Relaxed structures: Pm-3m SrMg(100) on Fm-3m MgO(100)

1 cell of SrMg(100) on 2 of MgO(100), with [001] along [001]; the film is strained by +0.1% and +0.1% in the plane and −0.4% along its normal. The learned potential PET-MAD placed the film on the substrate, for up to three pairs of terminations. DFT then relaxed up to 6 Å on each side of the interface, with the rest of the substrate held and the rest of the film rigid, and the same atoms of each slab alone.

The interface (21 Mg, 18 O and 3 Sr atoms), relaxed in r2SCAN+rVV10:
42
Lattice="2.9591 2.9591 0 -2.9591 2.9591 0 0 0 43.2" pbc="T T F"
O 1.477 1.479 6.995
Mg -0.003 2.959 7.011
Mg 2.956 2.959 7.011
O 1.477 4.438 6.995
Mg 1.477 1.479 9.099
O -0.003 2.958 9.118
O 2.956 2.959 9.118
Mg 1.477 4.439 9.099
O 1.478 1.479 11.211
Mg -0.002 2.959 11.194
Mg 2.957 2.959 11.194
O 1.478 4.438 11.211
O 0 0 13.294
Mg -1.48 1.48 13.294
Mg 1.48 1.48 13.294
O 0 2.959 13.294
Mg 0 0 15.386
O -1.48 1.48 15.386
O 1.48 1.48 15.386
Mg 0 2.959 15.386
O 0 0 17.479
Mg -1.48 1.48 17.479
Mg 1.48 1.48 17.479
O 0 2.959 17.479
Mg 0 0 19.581
O -1.48 1.48 19.575
O 1.479 1.48 19.581
Mg 0 2.959 19.581
O 0 0 21.682
Mg -1.48 1.48 21.685
Mg 1.479 1.48 21.678
O 0 2.959 21.682
O -1.48 1.48 23.715
Mg 0 0 23.799
Mg 0 2.959 23.799
O 1.479 1.48 23.909
Mg 1.479 1.48 26.076
Sr -1.48 1.481 27.97
Mg 1.479 1.481 29.984
Sr -1.48 1.481 32.025
Mg 1.477 1.478 34.089
Sr 1.474 4.436 36.161

The strained slab of Pm-3m SrMg(100) alone (3 Mg and 3 Sr atoms), relaxed in r2SCAN+rVV10:
6
Lattice="2.9591 2.9591 0 -2.9591 2.9591 0 0 0 24" pbc="T T F"
Mg 1.481 1.481 6.93
Sr -1.478 1.481 8.944
Mg 1.48 1.482 10.957
Sr -1.48 1.481 13.018
Mg 1.476 1.478 15.082
Sr 1.474 4.436 17.154

The interface (21 Mg, 18 O and 3 Sr atoms), relaxed in r2SCAN+rVV10:
42
Lattice="2.9591 2.9591 0 -2.9591 2.9591 0 0 0 44.8" pbc="T T F"
O 1.477 1.479 7.27
Mg -0.003 2.959 7.286
Mg 2.956 2.959 7.286
O 1.477 4.438 7.27
Mg 1.477 1.479 9.374
O -0.003 2.958 9.393
O 2.956 2.959 9.393
Mg 1.477 4.439 9.374
O 1.478 1.479 11.486
Mg -0.002 2.959 11.469
Mg 2.957 2.959 11.469
O 1.478 4.438 11.486
O 0 0 13.569
Mg -1.48 1.48 13.569
Mg 1.48 1.48 13.569
O 0 2.959 13.569
Mg 0 0 15.661
O -1.48 1.48 15.661
O 1.48 1.48 15.661
Mg 0 2.959 15.661
O 0 0 17.753
Mg -1.48 1.48 17.753
Mg 1.48 1.48 17.753
O 0 2.959 17.753
Mg 0 0 19.856
O -1.479 1.479 19.855
O 1.48 1.479 19.861
Mg 0 2.959 19.856
Mg -1.479 1.479 21.961
O 0 2.958 21.962
Mg -1.479 4.438 21.963
O 0 5.917 21.962
O 1.48 4.438 24.01
Mg 0.001 2.958 24.065
Mg 0 5.917 24.065
O -1.479 4.437 24.21
Sr -1.483 4.425 27.143
Mg 1.476 4.422 29.218
Sr -1.484 4.42 31.249
Mg 1.475 4.419 33.256
Sr -1.488 4.413 35.34
Mg 1.471 4.413 37.377

The strained slab of Pm-3m SrMg(100) alone (3 Mg and 3 Sr atoms), relaxed in r2SCAN+rVV10:
6
Lattice="2.9591 2.9591 0 -2.9591 2.9591 0 0 0 24" pbc="T T F"
Sr -1.491 4.413 6.855
Mg 1.472 4.413 8.923
Sr -1.489 4.412 10.969
Mg 1.472 4.413 13.024
Sr -1.491 4.408 15.108
Mg 1.469 4.407 17.145
